Relaxed structures from a DFT study of these cases:
- the reaction Ga(tfac)* + F* + Htfac(g) → Ga(tfac)2* + HF(g) (tfac = trifluoroacetylacetonate) at a top Ga atom (originally bonded to 3 F and 2 O) on fluorinated β-Ga2O3(010), with 11.6 F per nm²
- the reaction Ga(tfac)2* + F* → Ga vacancy + GaF(tfac)2(g) (tfac = trifluoroacetylacetonate) at a top Ga atom (originally bonded to 3 F and 2 O) on fluorinated β-Ga2O3(010), with 11.6 F per nm²
- the reaction Ga* + 3 F* → Ga vacancy + GaF3(g) at a top Ga atom (originally bonded to 3 F and 2 O) on fluorinated β-Ga2O3(010), with 11.6 F per nm²
- the reaction Ga* + 3 F* + 2 Htfac(g) → Ga vacancy + GaF(tfac)2(g) + 2 HF(g) (tfac = trifluoroacetylacetonate) at a top Ga atom (originally bonded to 3 F and 2 O) on fluorinated β-Ga2O3(010), with 11.6 F per nm²
- the vacancy left by removing a top Ga atom (originally bonded to 3 F and 2 O) and 3 F on fluorinated β-Ga2O3(010), with 11.6 F per nm²
- a top Ga atom (originally bonded to 3 F and 2 O) carrying 1 tfac (the surface has 1 F fewer; tfac = trifluoroacetylacetonate) on fluorinated β-Ga2O3(010), with 11.6 F per nm²
- a top Ga atom (originally bonded to 3 F and 2 O) carrying 2 tfac (the surface has 2 F fewer; tfac = trifluoroacetylacetonate) on fluorinated β-Ga2O3(010), with 11.6 F per nm²

They can include metastable forms and reference structures, such as a clean host or a free molecule. Learned potentials proposed many of the starting structures, and made any amorphous part.

A slab (C10F36Ga48H8O60), relaxed in r2SCAN+rVV10 with the first 48 atoms held:
162
Lattice="11.595 0 0 -2.9132 11.8541 0 0 0 30" pbc="T T F"
F 0.421 1.846 6.002
F 6.207 1.847 6.006
F 2.45 10.017 6.001
F 8.243 10.016 6
F 1.438 5.93 6.186
F 7.235 5.929 6.186
F 4.337 5.929 6.371
F 10.134 5.93 6.371
Ga 0.072 5.023 7.224
Ga 5.868 5.022 7.224
Ga 2.802 6.839 7.224
Ga 8.6 6.838 7.224
F 1.545 0.019 7.572
F 7.342 0.02 7.572
Ga 1.18 1.976 7.566
Ga 6.975 1.976 7.567
O 1.456 3.825 7.609
F 4.438 3.794 7.647
O 7.253 3.825 7.608
F 10.237 3.793 7.646
O 1.418 8.035 7.608
O 7.216 8.034 7.609
F -1.565 8.067 7.646
F 4.232 8.066 7.645
Ga 1.692 9.885 7.566
Ga 7.489 9.884 7.566
F 1.327 11.842 7.574
F 7.126 11.844 7.573
O 0.003 5.939 8.832
O 2.871 5.923 8.832
O 5.801 5.938 8.832
O 8.669 5.922 8.832
O 2.711 2.022 8.922
O 8.508 2.022 8.923
Ga 2.882 4.02 8.894
Ga 8.68 4.019 8.893
Ga -0.009 7.841 8.893
Ga 5.79 7.84 8.894
O 0.161 9.838 8.921
O 5.959 9.839 8.92
Ga 4.268 1.071 9.055
Ga 10.066 1.071 9.054
O 0.104 1.823 9.086
O 5.9 1.823 9.087
O 2.77 10.037 9.085
O 8.567 10.038 9.085
Ga -1.396 10.79 9.053
Ga 4.402 10.79 9.053
Ga -0.036 4.848 10.318
Ga 5.768 4.845 10.316
Ga 2.906 7.019 10.314
Ga 8.713 7.013 10.318
O 4.163 3.969 10.365
O 9.955 3.968 10.375
O -1.281 7.901 10.377
O 4.514 7.893 10.373
O 1.539 3.85 10.464
O 7.334 3.84 10.473
O 1.34 8.025 10.47
O 7.136 8.008 10.463
O 4.268 0.083 10.622
O 10.066 0.059 10.591
Ga 1.346 1.855 10.559
Ga 7.125 1.852 10.574
Ga 1.53 10.026 10.569
Ga 7.328 10.003 10.558
O -1.393 11.799 10.581
O 4.413 11.798 10.583
O 0.06 5.883 11.85
Ga 2.988 4.074 11.868
Ga 8.78 4.065 11.892
O 5.87 5.863 11.858
O 2.807 5.991 11.851
O 8.614 5.983 11.853
Ga -0.098 7.802 11.893
Ga 5.698 7.776 11.881
O 2.792 2.085 11.98
O 8.589 2.079 11.988
O 0.091 9.79 11.991
O 5.885 9.766 11.984
Ga 10.159 1.073 12.141
O 5.968 1.945 12.104
O 0.167 1.962 12.071
O 2.692 9.934 12.093
O 8.504 9.882 12.074
Ga -1.49 10.768 12.111
Ga 4.317 10.777 12.122
Ga 4.357 1.066 12.223
O 4.21 4.138 13.364
O 10.009 4.118 13.377
Ga 5.859 4.846 13.387
Ga 0.035 4.877 13.379
Ga 2.815 7.019 13.371
Ga 8.623 6.996 13.38
O -1.334 7.731 13.383
O 4.464 7.719 13.36
Ga 1.443 1.901 13.545
O 1.59 3.927 13.497
O 7.417 3.909 13.53
O 7.062 7.935 13.514
O 1.258 7.952 13.515
O 1.459 0.003 13.594
Ga 7.253 1.887 13.579
Ga 7.234 9.943 13.557
Ga 1.45 10.003 13.605
O 4.393 11.839 13.616
O 7.221 11.842 13.634
O 4.343 0.049 13.78
F -0.102 2.127 14.79
O 2.882 2.132 14.783
F 5.76 2.129 14.829
Ga 3.053 3.971 14.809
F 3.015 9.624 14.751
O 0.007 9.745 14.84
F 8.805 9.675 14.796
O 8.682 2.112 14.859
Ga 8.921 3.961 14.888
F 0.091 5.92 14.884
F 2.76 5.941 14.872
F 5.892 5.917 14.886
F 8.575 5.945 14.874
Ga -0.224 7.896 14.872
Ga 5.547 7.87 14.865
O 5.837 9.705 14.865
Ga -1.39 10.945 15.189
Ga 4.461 10.902 15.217
Ga 10.059 0.914 15.259
Ga 4.27 1.034 15.458
F 8.635 11.798 16.05
F 3.059 11.678 16.107
F 5.829 11.817 16.26
O 2.731 0.022 16.369
O 3.949 4.076 16.397
F 4.796 7.697 16.448
F 9.556 4.198 16.495
F -0.713 7.749 16.552
O 1.457 2.521 17.194
O 4.689 1.6 17.259
H 1.832 5.373 17.491
H 3.256 6.418 17.471
F 10.29 1.771 17.573
C 3.673 4.354 17.618
H 0.136 9.556 17.722
C -0.314 11.634 17.706
C 2.823 5.527 17.932
H 1.518 10.622 17.937
C 1.045 1.692 17.979
C 0.467 10.48 18.209
C 4.71 2.264 18.326
C 1.738 0.511 18.451
C -0.372 1.957 18.559
C 4.226 3.536 18.604
F -0.492 3.208 18.982
H 2.71 5.668 19.004
F 6.085 0.496 19.132
H 0.381 10.375 19.288
H 1.525 0.168 19.455
C 5.299 1.492 19.53
F 10.891 1.135 19.559
H 4.214 3.862 19.633
F 4.308 0.963 20.281
F 6.012 2.299 20.328

A slab (C10F36Ga48H8O60), relaxed in r2SCAN+rVV10 with the first 48 atoms held:
162
Lattice="11.595 0 0 -2.9132 11.8541 0 0 0 30" pbc="T T F"
F 0.421 1.846 6.002
F 6.207 1.847 6.006
F 2.45 10.017 6.001
F 8.243 10.016 6
F 1.438 5.93 6.186
F 7.235 5.929 6.186
F 4.337 5.929 6.371
F 10.134 5.93 6.371
Ga 0.072 5.023 7.224
Ga 5.868 5.022 7.224
Ga 2.802 6.839 7.224
Ga 8.6 6.838 7.224
F 1.545 0.019 7.572
F 7.342 0.02 7.572
Ga 1.18 1.976 7.566
Ga 6.975 1.976 7.567
O 1.456 3.825 7.609
F 4.438 3.794 7.647
O 7.253 3.825 7.608
F 10.237 3.793 7.646
O 1.418 8.035 7.608
O 7.216 8.034 7.609
F -1.565 8.067 7.646
F 4.232 8.066 7.645
Ga 1.692 9.885 7.566
Ga 7.489 9.884 7.566
F 1.327 11.842 7.574
F 7.126 11.844 7.573
O 0.003 5.939 8.832
O 2.871 5.923 8.832
O 5.801 5.938 8.832
O 8.669 5.922 8.832
O 2.711 2.022 8.922
O 8.508 2.022 8.923
Ga 2.882 4.02 8.894
Ga 8.68 4.019 8.893
Ga -0.009 7.841 8.893
Ga 5.79 7.84 8.894
O 0.161 9.838 8.921
O 5.959 9.839 8.92
Ga 4.268 1.071 9.055
Ga 10.066 1.071 9.054
O 0.104 1.823 9.086
O 5.9 1.823 9.087
O 2.77 10.037 9.085
O 8.567 10.038 9.085
Ga -1.396 10.79 9.053
Ga 4.402 10.79 9.053
Ga -0.036 4.848 10.321
Ga 5.761 4.841 10.316
Ga 2.907 7.019 10.312
Ga 8.717 7.009 10.322
O 4.154 3.968 10.383
O 9.955 3.964 10.374
O -1.281 7.902 10.374
O 4.517 7.894 10.373
O 7.328 3.835 10.472
O 1.541 3.852 10.47
O 1.343 8.03 10.468
O 7.136 8.001 10.463
O 4.264 0.088 10.624
O 10.064 0.051 10.578
Ga 7.125 1.848 10.571
Ga 1.347 1.865 10.558
Ga 1.527 10.028 10.567
Ga 7.329 9.996 10.552
O -1.395 11.81 10.577
O 4.413 11.793 10.59
O 0.059 5.893 11.844
Ga 2.982 4.088 11.903
Ga 8.776 4.058 11.889
O 5.852 5.846 11.866
O 2.818 6.004 11.855
O 8.605 5.97 11.85
Ga -0.1 7.812 11.893
Ga 5.704 7.764 11.879
O 2.789 2.09 12
O 8.585 2.073 11.981
O 0.087 9.804 11.978
O 5.893 9.763 11.982
Ga 10.16 1.077 12.11
O 5.967 1.93 12.107
O 0.162 1.973 12.069
O 8.516 9.876 12.056
O 2.686 9.951 12.095
Ga -1.49 10.785 12.112
Ga 4.322 10.77 12.131
Ga 4.351 1.065 12.222
O 4.183 4.124 13.43
O 10.011 4.125 13.374
Ga 5.839 4.817 13.388
Ga 0.028 4.917 13.389
Ga 8.632 6.96 13.392
Ga 2.82 7.066 13.356
O -1.341 7.722 13.368
O 4.478 7.756 13.357
Ga 1.435 1.927 13.54
O 7.407 3.891 13.53
O 1.575 3.957 13.5
O 7.075 7.907 13.501
O 1.247 7.973 13.5
Ga 7.255 9.921 13.532
O 1.449 0.019 13.598
Ga 7.242 1.872 13.579
Ga 1.44 9.997 13.602
O 4.386 11.817 13.648
O 7.224 11.828 13.584
O 4.328 0.055 13.8
F 3.007 9.668 14.747
F -0.103 2.147 14.818
F 5.749 2.063 14.827
O 8.678 2.091 14.832
O 2.803 2.18 14.836
F 2.786 6.022 14.844
F 8.793 9.675 14.774
O -0.016 9.756 14.803
Ga 8.927 3.94 14.882
Ga 2.992 4.043 14.89
F 5.897 5.889 14.881
F 8.58 5.904 14.891
F 0.088 5.963 14.9
Ga 5.583 7.836 14.858
Ga -0.263 7.917 14.885
O 5.895 9.681 14.868
Ga 10.076 0.907 15.181
Ga 4.535 10.849 15.219
Ga -1.41 10.929 15.188
Ga 4.151 1.057 15.42
F 8.619 11.799 16.031
F 5.966 11.825 16.268
O 2.671 0.012 16.385
F -1.062 7.815 16.444
O 3.301 11.581 16.423
F 9.635 4.063 16.475
F 4.9 7.688 16.463
F 3.192 4.264 16.606
O 4.588 1.825 17.12
H 0.711 1.607 17.392
O 1.123 9.657 17.465
H 3.759 9.235 17.609
C 2.261 0.188 17.68
H 2.267 2.315 17.714
C 3.368 11.309 17.693
H 5.191 10.234 17.86
C 1.612 1.485 17.992
C 4.135 10.121 18.128
C 4.981 1.444 18.259
C 0.276 9.823 18.32
C 5.682 0.304 18.611
C -0.487 11.034 18.568
H 1.36 1.557 19.047
F 4.048 3.501 19.034
F 0.634 7.569 19.011
H 4.066 9.96 19.201
C 4.647 2.396 19.43
C 0.029 8.694 19.35
F -1.278 8.457 19.52
H -0.933 11.148 19.548
H 5.824 0.104 19.663
F 5.772 2.725 20.085
F 3.842 1.762 20.311
F 0.525 9.095 20.55

A slab (C10F36Ga48H8O60), relaxed in r2SCAN+rVV10 with the first 48 atoms held:
162
Lattice="11.595 0 0 -2.9132 11.8541 0 0 0 30" pbc="T T F"
F 0.421 1.846 6.002
F 6.207 1.847 6.006
F 2.45 10.017 6.001
F 8.243 10.016 6
F 1.438 5.93 6.186
F 7.235 5.929 6.186
F 4.337 5.929 6.371
F 10.134 5.93 6.371
Ga 0.072 5.023 7.224
Ga 5.868 5.022 7.224
Ga 2.802 6.839 7.224
Ga 8.6 6.838 7.224
F 1.545 0.019 7.572
F 7.342 0.02 7.572
Ga 1.18 1.976 7.566
Ga 6.975 1.976 7.567
O 1.456 3.825 7.609
F 4.438 3.794 7.647
O 7.253 3.825 7.608
F 10.237 3.793 7.646
O 1.418 8.035 7.608
O 7.216 8.034 7.609
F -1.565 8.067 7.646
F 4.232 8.066 7.645
Ga 1.692 9.885 7.566
Ga 7.489 9.884 7.566
F 1.327 11.842 7.574
F 7.126 11.844 7.573
O 0.003 5.939 8.832
O 2.871 5.923 8.832
O 5.801 5.938 8.832
O 8.669 5.922 8.832
O 2.711 2.022 8.922
O 8.508 2.022 8.923
Ga 2.882 4.02 8.894
Ga 8.68 4.019 8.893
Ga -0.009 7.841 8.893
Ga 5.79 7.84 8.894
O 0.161 9.838 8.921
O 5.959 9.839 8.92
Ga 4.268 1.071 9.055
Ga 10.066 1.071 9.054
O 0.104 1.823 9.086
O 5.9 1.823 9.087
O 2.77 10.037 9.085
O 8.567 10.038 9.085
Ga -1.396 10.79 9.053
Ga 4.402 10.79 9.053
Ga -0.036 4.849 10.319
Ga 5.768 4.846 10.317
Ga 2.904 7.019 10.314
Ga 8.713 7.011 10.32
O 4.162 3.971 10.367
O 9.955 3.969 10.374
O -1.282 7.901 10.376
O 4.514 7.893 10.373
O 7.333 3.84 10.472
O 1.54 3.851 10.466
O 1.339 8.027 10.471
O 7.135 8.006 10.465
O 4.267 0.084 10.623
O 10.065 0.054 10.585
Ga 1.348 1.855 10.558
Ga 7.126 1.85 10.571
Ga 1.53 10.027 10.571
Ga 7.33 9.999 10.558
O -1.394 11.798 10.584
O 4.413 11.796 10.585
O 0.059 5.887 11.85
Ga 2.99 4.077 11.87
Ga 8.779 4.064 11.89
O 5.87 5.862 11.861
O 2.806 5.995 11.853
O 8.611 5.981 11.855
Ga -0.101 7.806 11.892
Ga 5.695 7.773 11.881
O 2.793 2.087 11.981
O 8.59 2.079 11.981
O 0.089 9.793 11.995
O 5.886 9.76 11.985
Ga 10.161 1.076 12.126
O 5.967 1.945 12.1
O 0.169 1.963 12.067
O 2.69 9.935 12.095
O 8.507 9.877 12.074
Ga -1.491 10.772 12.119
Ga 4.317 10.773 12.124
Ga 4.356 1.066 12.223
O 4.21 4.143 13.368
O 10.013 4.12 13.37
Ga 5.861 4.844 13.39
Ga 0.038 4.883 13.379
Ga 2.811 7.026 13.371
Ga 8.622 6.979 13.391
O -1.346 7.738 13.375
O 4.465 7.721 13.362
Ga 1.443 1.906 13.546
O 1.591 3.931 13.497
O 7.421 3.908 13.529
O 7.067 7.93 13.526
O 1.252 7.957 13.516
O 1.456 0.007 13.604
Ga 7.251 1.884 13.571
Ga 7.237 9.934 13.554
Ga 1.448 10.003 13.61
O 4.395 11.837 13.616
O 7.224 11.832 13.609
O 4.342 0.05 13.784
F -0.113 2.139 14.767
O 2.883 2.138 14.783
F 5.762 2.129 14.817
O 8.686 2.1 14.837
Ga 3.05 3.978 14.813
F 3.014 9.629 14.754
F 8.798 9.704 14.814
O 0.002 9.751 14.848
Ga 8.937 3.946 14.885
F 0.09 5.931 14.882
F 2.757 5.948 14.871
F 5.898 5.918 14.888
F 8.592 5.923 14.889
Ga -0.244 7.905 14.866
Ga 5.546 7.873 14.868
O 5.839 9.709 14.868
Ga 10.065 0.903 15.217
Ga 4.468 10.908 15.223
Ga -1.395 10.962 15.208
Ga 4.267 1.042 15.454
F 3.072 11.682 16.117
F 8.618 11.847 16.075
F 5.853 11.834 16.264
O 2.718 0.028 16.398
O 3.928 4.092 16.408
F 4.793 7.7 16.45
F 9.618 4.102 16.486
F -0.835 7.737 16.511
O 4.712 1.641 17.227
O 1.423 2.435 17.222
H 1.826 5.398 17.521
H 3.26 6.436 17.491
C 3.66 4.368 17.633
H -0.14 9.465 17.679
H 1.407 10.295 17.727
C -0.259 11.59 17.727
C 2.822 5.547 17.954
C 0.388 10.317 18.123
C 1.418 1.839 18.28
C 4.69 2.266 18.315
C 2.019 0.56 18.596
C 4.194 3.532 18.612
H 2.716 5.687 19.027
F 5.522 0.219 19.217
F 0.286 3.729 19.197
H 0.412 10.198 19.204
C 5.314 1.502 19.506
C 0.707 2.505 19.49
H 1.976 0.243 19.63
H 4.15 3.829 19.649
F 6.494 2.055 19.825
F -0.351 1.769 19.873
F 1.542 2.593 20.549
F 4.53 1.561 20.597

A slab (C10F36Ga48H8O60), relaxed in r2SCAN+rVV10 with the first 48 atoms held:
162
Lattice="11.595 0 0 -2.9132 11.8541 0 0 0 30" pbc="T T F"
F 0.421 1.846 6.002
F 6.207 1.847 6.006
F 2.45 10.017 6.001
F 8.243 10.016 6
F 1.438 5.93 6.186
F 7.235 5.929 6.186
F 4.337 5.929 6.371
F 10.134 5.93 6.371
Ga 0.072 5.023 7.224
Ga 5.868 5.022 7.224
Ga 2.802 6.839 7.224
Ga 8.6 6.838 7.224
F 1.545 0.019 7.572
F 7.342 0.02 7.572
Ga 1.18 1.976 7.566
Ga 6.975 1.976 7.567
O 1.456 3.825 7.609
F 4.438 3.794 7.647
O 7.253 3.825 7.608
F 10.237 3.793 7.646
O 1.418 8.035 7.608
O 7.216 8.034 7.609
F -1.565 8.067 7.646
F 4.232 8.066 7.645
Ga 1.692 9.885 7.566
Ga 7.489 9.884 7.566
F 1.327 11.842 7.574
F 7.126 11.844 7.573
O 0.003 5.939 8.832
O 2.871 5.923 8.832
O 5.801 5.938 8.832
O 8.669 5.922 8.832
O 2.711 2.022 8.922
O 8.508 2.022 8.923
Ga 2.882 4.02 8.894
Ga 8.68 4.019 8.893
Ga -0.009 7.841 8.893
Ga 5.79 7.84 8.894
O 0.161 9.838 8.921
O 5.959 9.839 8.92
Ga 4.268 1.071 9.055
Ga 10.066 1.071 9.054
O 0.104 1.823 9.086
O 5.9 1.823 9.087
O 2.77 10.037 9.085
O 8.567 10.038 9.085
Ga -1.396 10.79 9.053
Ga 4.402 10.79 9.053
Ga -0.049 4.845 10.312
Ga 5.764 4.835 10.307
Ga 2.909 7.031 10.301
Ga 8.717 7.006 10.323
O 4.157 3.961 10.371
O 9.948 3.952 10.371
O -1.282 7.903 10.38
O 4.521 7.899 10.372
O 7.318 3.815 10.482
O 1.536 3.86 10.457
O 1.346 8.04 10.472
O 7.138 8.003 10.458
O 10.069 0.049 10.575
O 4.259 0.091 10.62
Ga 7.123 1.821 10.596
Ga 1.345 1.867 10.551
Ga 1.541 10.035 10.578
Ga 7.324 9.998 10.551
O -1.396 11.814 10.57
O 4.409 11.769 10.623
O 5.859 5.846 11.85
O 0.051 5.897 11.828
O 2.823 6.018 11.845
O 8.618 5.951 11.841
Ga 8.761 4.024 11.889
Ga 2.971 4.099 11.866
Ga -0.099 7.819 11.896
Ga 5.717 7.766 11.873
O 8.575 2.048 11.993
O 2.78 2.099 11.991
O 0.083 9.806 11.987
O 5.895 9.77 11.996
Ga 10.157 1.076 12.106
O 0.153 1.989 12.054
O 8.524 9.866 12.052
O 2.683 9.975 12.117
Ga -1.49 10.789 12.098
Ga 4.334 1.063 12.223
O 5.984 1.873 12.158
Ga 4.327 10.786 12.218
Ga 0.018 4.889 13.348
Ga 2.825 7.104 13.328
O 1.588 3.965 13.449
O 4.208 4.109 13.369
O 9.999 4.109 13.355
Ga 5.862 4.812 13.363
Ga 8.652 6.94 13.379
O -1.326 7.716 13.411
O 4.492 7.753 13.354
Ga 1.428 1.93 13.522
O 7.403 3.865 13.542
O 7.092 7.874 13.461
O 1.239 7.977 13.481
Ga 7.271 9.917 13.522
O 1.417 0.028 13.574
Ga 1.427 10.062 13.618
O 7.233 11.832 13.583
Ga 7.201 1.817 13.673
O 4.239 0.101 13.789
O 4.38 11.749 13.815
F 2.931 9.618 14.75
F -0.105 2.197 14.781
Ga 3.026 4.054 14.791
F 2.732 6.012 14.801
Ga 5.621 7.813 14.838
F 8.797 9.652 14.795
F 5.688 2.083 14.928
O 8.677 2.094 14.852
O 2.737 2.223 14.882
Ga 8.931 3.935 14.877
F 0.07 5.897 14.866
F 5.915 5.872 14.865
F 8.59 5.909 14.897
Ga -0.169 7.903 14.868
O 5.985 9.628 14.873
O -0.025 9.769 14.851
Ga 10.118 0.938 15.171
Ga -1.446 10.943 15.163
Ga 4.636 10.752 15.422
Ga 4.066 1.087 15.517
F 8.669 11.852 16.021
F 8.991 0.012 16.289
F 2.556 0.054 16.303
O 2.418 11.695 16.289
F 9.701 4.102 16.439
F 4.821 7.592 16.398
O 3.694 4.299 16.471
F -0.291 7.708 16.61
H 1.444 5.821 17.149
C 2.55 10.776 17.124
C 3.938 10.316 17.265
O 4.169 1.812 17.383
H 2.985 6.645 17.369
H 1.207 9.207 17.355
H 4.043 9.245 17.443
C 3.089 4.548 17.586
C 2.361 5.833 17.749
F 6.54 9.609 17.913
C 1.461 10.141 17.877
H 0.565 10.749 17.918
C 4.691 11.113 18.28
C 3.658 2.323 18.407
C 3.146 3.606 18.603
O 7.301 0.337 18.711
H 2.081 6.005 18.785
C 5.96 10.401 18.827
H 1.808 9.864 18.872
F 6.856 11.274 19.264
F 2.498 0.526 19.401
C 3.542 1.356 19.606
H 2.728 3.849 19.567
F 4.64 0.609 19.731
F 5.584 9.619 19.86
F 3.335 1.983 20.769

A slab (C10F36Ga48H8O60), relaxed in r2SCAN+rVV10 with the first 48 atoms held:
162
Lattice="11.595 0 0 -2.9132 11.8541 0 0 0 30" pbc="T T F"
F 0.421 1.846 6.002
F 6.207 1.847 6.006
F 2.45 10.017 6.001
F 8.243 10.016 6
F 1.438 5.93 6.186
F 7.235 5.929 6.186
F 4.337 5.929 6.371
F 10.134 5.93 6.371
Ga 0.072 5.023 7.224
Ga 5.868 5.022 7.224
Ga 2.802 6.839 7.224
Ga 8.6 6.838 7.224
F 1.545 0.019 7.572
F 7.342 0.02 7.572
Ga 1.18 1.976 7.566
Ga 6.975 1.976 7.567
O 1.456 3.825 7.609
F 4.438 3.794 7.647
O 7.253 3.825 7.608
F 10.237 3.793 7.646
O 1.418 8.035 7.608
O 7.216 8.034 7.609
F -1.565 8.067 7.646
F 4.232 8.066 7.645
Ga 1.692 9.885 7.566
Ga 7.489 9.884 7.566
F 1.327 11.842 7.574
F 7.126 11.844 7.573
O 0.003 5.939 8.832
O 2.871 5.923 8.832
O 5.801 5.938 8.832
O 8.669 5.922 8.832
O 2.711 2.022 8.922
O 8.508 2.022 8.923
Ga 2.882 4.02 8.894
Ga 8.68 4.019 8.893
Ga -0.009 7.841 8.893
Ga 5.79 7.84 8.894
O 0.161 9.838 8.921
O 5.959 9.839 8.92
Ga 4.268 1.071 9.055
Ga 10.066 1.071 9.054
O 0.104 1.823 9.086
O 5.9 1.823 9.087
O 2.77 10.037 9.085
O 8.567 10.038 9.085
Ga -1.396 10.79 9.053
Ga 4.402 10.79 9.053
Ga -0.033 4.849 10.317
Ga 5.751 4.839 10.314
Ga 2.907 7.017 10.313
Ga 8.72 7.016 10.322
O 4.151 3.952 10.385
O 9.952 3.977 10.378
O -1.274 7.902 10.39
O 4.518 7.888 10.375
O 1.533 3.838 10.47
O 7.335 3.858 10.463
O 1.342 8.023 10.471
O 7.135 8.002 10.459
O 4.267 0.077 10.606
O 10.055 0.051 10.573
Ga 1.351 1.84 10.562
Ga 7.136 1.86 10.552
Ga 1.52 10.017 10.561
Ga 7.337 9.998 10.554
O -1.397 11.782 10.609
O 4.411 11.802 10.582
O 0.059 5.89 11.843
O 2.829 5.973 11.841
Ga 2.968 4.055 11.904
Ga 8.764 4.103 11.885
O 5.843 5.84 11.866
O 8.625 6.022 11.879
Ga -0.099 7.807 11.922
Ga 5.715 7.76 11.876
O 2.783 2.065 11.996
O 8.586 2.092 11.959
O 0.084 9.8 11.99
O 5.883 9.764 11.973
Ga 10.148 1.077 12.104
O 0.176 1.919 12.079
O 5.97 1.976 12.072
O 2.686 9.944 12.082
O 8.506 9.873 12.062
Ga 4.314 10.77 12.113
Ga 4.37 1.082 12.175
Ga -1.498 10.783 12.188
Ga 2.845 7.025 13.337
O 4.482 7.745 13.349
O 9.989 4.125 13.361
Ga 5.823 4.832 13.397
Ga 0.02 4.876 13.365
Ga 8.667 7.036 13.42
Ga 7.28 1.899 13.517
O 1.573 3.925 13.47
O 7.404 3.925 13.516
O 4.178 4.1 13.461
O -1.269 7.723 13.488
O 7.055 7.906 13.499
O 1.298 7.956 13.47
Ga 7.213 9.942 13.529
Ga 1.412 1.831 13.573
Ga 1.426 10.035 13.569
O 4.351 11.846 13.611
O 7.165 11.842 13.577
O 4.365 0.085 13.733
O -1.493 11.787 13.746
F 8.682 9.626 14.725
F 3.016 9.662 14.743
O 2.807 2.126 14.818
F 5.822 2.096 14.793
O 8.684 2.124 14.799
F -0.121 2.193 14.764
F 2.85 5.983 14.842
O 0.042 9.779 14.815
Ga 2.917 3.973 14.862
Ga 8.908 3.975 14.873
F 0.062 5.871 14.88
F 5.868 5.894 14.905
F 8.572 5.948 14.899
Ga -0.027 7.913 14.93
Ga 5.569 7.864 14.853
O 5.827 9.707 14.859
Ga 10.039 0.93 15.178
Ga 4.463 10.907 15.19
Ga 4.277 1.095 15.356
Ga -1.485 10.774 15.382
F 11.391 0.044 16.044
F 8.674 0.02 16.225
O 2.945 11.599 16.29
O 3.026 0.109 16.485
F 9.475 4.12 16.52
F 4.859 7.687 16.464
F 0.42 7.667 16.603
O 2.606 4.279 16.655
O 4.487 2.261 16.949
F -1.572 9.99 16.969
F 7.225 2.207 17.311
H 4.212 9.493 17.424
C 3.321 4.877 17.54
H 2.495 6.808 17.453
C 2.78 11.066 17.467
C 5.083 3.163 17.606
C 0.382 11.634 17.695
C 4.599 4.427 17.91
C 3.933 10.348 18.06
H 4.798 11.012 18.127
C 6.418 2.734 18.24
C 2.689 6.038 18.206
C 1.588 11.172 18.177
F 1.088 0.504 18.258
H 5.18 5.045 18.577
H 1.703 5.741 18.573
C 2.217 0.046 18.762
F 7.065 3.731 18.84
H 3.297 6.439 19.012
H 3.697 9.952 19.045
F 6.189 1.774 19.163
H 1.609 10.866 19.213
F -0.932 10.837 19.527
F 2.723 1.016 19.57
